Tetragonal KInH2F4 from first principles

KInH2F4 was derived from KTlH2Cl4 (I422; itself a constructed crystal) by replacing Cl by F, then replacing Tl by In.

How was it computed?
The geometry is from HSE06 (our DFT code, 420 eV cutoff) under symmetry constraints. Single-point runs followed with the hybrid DD-r2SCANH+SOC (our DFT code). Values from r2SCAN (our DFT code) follow a separate relaxation.

Computing times, on virtual CPUs of a shared AMD EPYC server
Method | k-points | One run
HSE06 (our DFT code) | 7×7×7 | 85 s on 4 CPUs
HSE06 (VASP) | 3×3×3 | not given
r2SCAN (our DFT code) | 7×7×7 | 38 s on 1 CPU
mBEEF (VASP) | 7×7×7 | not given
mBJ (VASP) | 7×7×7 | not given
DD-r2SCANH+SOC (our DFT code) | 4×4×4 | 3.9 min on 4 CPUs
HSE06+BSE (VASP) | 5×5×5 | not given
One run is the wall time to compute the 8-atom cell from scratch, at fixed geometry with those k-points, plus any analysis of its bands, orbitals and charges, which differs between methods. One run of DD-r2SCANH+SOC (our DFT code) leaves out the run for its permittivity. Semilocal runs correct the energies, forces and stresses of HSE06 (VASP) for a coarse k-mesh, and a single run's time leaves them out. The time of a method with +BSE in its name includes its semilocal bands and screening, but not the run whose gap it borrows.

DD-r2SCANH is a dielectric-dependent global hybrid on r2SCAN, whose share of exact exchange is 1/ε∞. By the cell's electronic permittivity in r2SCAN, 1/ε∞ is 39.4%.

Where are the atoms?
data_KInH2F4
_symmetry_space_group_name_H-M 'I422'
_symmetry_Int_Tables_number 97
_cell_length_a 5.799
_cell_length_b 5.799
_cell_length_c 7.149
_cell_angle_alpha 90
_cell_angle_beta 90
_cell_angle_gamma 90
loop_
_atom_site_label
_atom_site_fract_x
_atom_site_fract_y
_atom_site_fract_z
H1 0 0.5 0.25
F1 0.1383 0.3617 0.25
K1 0 0 0
In1 0 0 0.5

K has 8 F at 2.87 Å; In has 8 F at 2.87 Å.

What does the calculation predict?
Band gap (eV): HSE06 gives 4.58, r2SCAN gives 3.66, DD-r2SCANH+SOC gives 6.38
Formation energy (eV/atom): HSE06 gives −1.991, r2SCAN gives −2.052
Volume per atom (Å³): HSE06 gives 15.02, r2SCAN gives 14.25
Harmonic-mean electron mass (m_e): r2SCAN gives 0.900
Harmonic-mean hole mass (m_e): r2SCAN gives 0.93
Highest TO phonon at Γ (cm⁻¹): HSE06 gives 1328, r2SCAN gives 1308

In HSE06 the gap is indirect. mBJ in the program VASP disagrees on the harmonic-mean hole mass, giving 1.28 m_e. LDA in the program Quantum ESPRESSO disagrees on the volume per atom, giving 13.03 Å³. Excitons were added by the Bethe-Salpeter equation (HSE06+BSE, in VASP), on PBEsol bands moved rigidly to the gap of HSE06. In tests, such excitons' binding energies lay up to 35% above those of published calculations. The ions are held still. In a polar crystal their screening weakens the real binding, at times severalfold if it is well under 1 eV. The equation's k-mesh and limited bands can put its refractive index 5% off, or 10% near the absorption edge. HSE06's gap is often 1 to 3 eV too narrow in a wide-gap crystal, and about 1 eV in a thin film, which puts the excitons too low by as much, and an index up to 15% too high. In HSE06+BSE, the lowest direct exciton's binding energy is 1.07 eV, the lowest bright exciton's energy is 4.07 eV and the mean refractive index at 589 nm is 1.88. The binding energy counts from the smallest direct gap, and that exciton is bright.

What is known of its stability?
At 0 K, HSE06 finds it unstable, with imaginary vibration at the zone centre (down to 54i cm⁻¹), though local-orbital vdW-DF2 in the program SIESTA finds no imaginary vibration at the zone centre.